Relaxed structures: CuZn(110) on TiN(110) (rock salt structure)

The metal film is strained to fit the substrate, and the learned potential PET-MAD placed it. DFT then relaxed the substrate's upper half and the film's two nearest planes, with the rest of the film rigid.

The strained film alone (12 Cu and 12 Zn atoms), relaxed in r2SCAN+rVV10:
24
Lattice="2.9876 4.2251 0 -5.9753 4.2251 0 0 0 26.6819" pbc="T T F"
Zn -1.986 3.538 15.019
Zn 1.996 4.831 15.027
Zn -2.965 6.311 14.998
Cu 0.475 2.724 15.142
Cu -4.44 4.188 15.127
Cu -0.467 5.642 15.133
Cu -1.51 2.068 17.054
Zn -0.025 4.187 17.073
Cu -2.525 4.894 17.097
Zn -5.008 5.568 17.096
Zn -1.012 7.006 17.11
Cu -3.502 7.684 17.091
Cu 0.486 2.769 19.09
Zn -2.004 3.474 19.09
Cu -4.494 4.178 19.09
Zn 1.979 4.882 19.09
Cu -0.51 5.586 19.09
Zn -3 6.29 19.09
Cu -1.506 2.065 21.145
Zn -0.012 4.178 21.145
Cu -2.502 4.882 21.145
Zn -4.992 5.586 21.145
Zn -1.008 6.995 21.145
Cu -3.498 7.699 21.145

The substrate's slab alone (18 N and 18 Ti atoms), relaxed in r2SCAN+rVV10:
36
Lattice="2.9876 4.2251 0 -5.9753 4.2251 0 0 0 26.6819" pbc="T T F"
N -4.482 4.226 5.5
N -1.494 4.226 5.5
N 1.493 4.226 5.5
Ti -1.494 2.112 5.639
Ti 1.494 2.112 5.639
Ti -1.494 6.337 5.639
N -2.988 2.112 6.949
N 0 2.112 6.949
Ti -2.988 4.225 6.859
Ti -0.001 4.225 6.859
Ti 2.987 4.225 6.859
N -2.988 6.338 6.949
Ti -1.494 2.113 8.447
Ti 1.494 2.113 8.447
N -4.481 4.225 8.447
N -1.494 4.225 8.447
N 1.494 4.225 8.447
Ti -1.494 6.338 8.447
N -2.988 2.112 9.946
N 0 2.112 9.946
N -2.988 6.338 9.946
Ti 0 0 9.973
Ti -2.987 4.225 9.973
Ti 0 4.225 9.973
Ti -1.494 2.112 11.543
Ti 1.493 2.112 11.543
N -4.482 4.225 11.46
N -1.494 4.225 11.46
N 1.494 4.225 11.46
Ti -1.494 6.337 11.543
Ti -2.988 4.224 12.769
Ti 0 4.224 12.769
Ti 2.987 4.224 12.769
N -2.988 2.112 12.902
N 0 2.112 12.902
N -2.988 6.337 12.902

The strained film alone (12 Cu and 12 Zn atoms), relaxed in r2SCAN+rVV10:
24
Lattice="2.9876 4.2251 0 -5.9753 4.2251 0 0 0 26.6819" pbc="T T F"
Zn -1.155 1.006 15.188
Zn -2.151 3.823 15.188
Zn -3.147 6.64 15.188
Cu 0.338 3.118 15.285
Cu -4.642 4.527 15.285
Cu -0.658 5.935 15.285
Zn 0.834 1.71 17.268
Cu -1.655 2.413 17.261
Zn -4.145 3.118 17.268
Cu 2.328 3.821 17.261
Zn -0.162 4.527 17.268
Cu -2.651 5.23 17.261
Zn -1.154 1.006 19.276
Cu 0.339 3.118 19.276
Zn -2.15 3.822 19.276
Cu -4.64 4.526 19.276
Cu -0.656 5.935 19.276
Zn -3.146 6.639 19.276
Zn 0.837 1.71 21.33
Cu -1.652 2.414 21.331
Zn -4.142 3.118 21.33
Cu 2.331 3.822 21.331
Zn -0.159 4.527 21.33
Cu -2.648 5.231 21.331
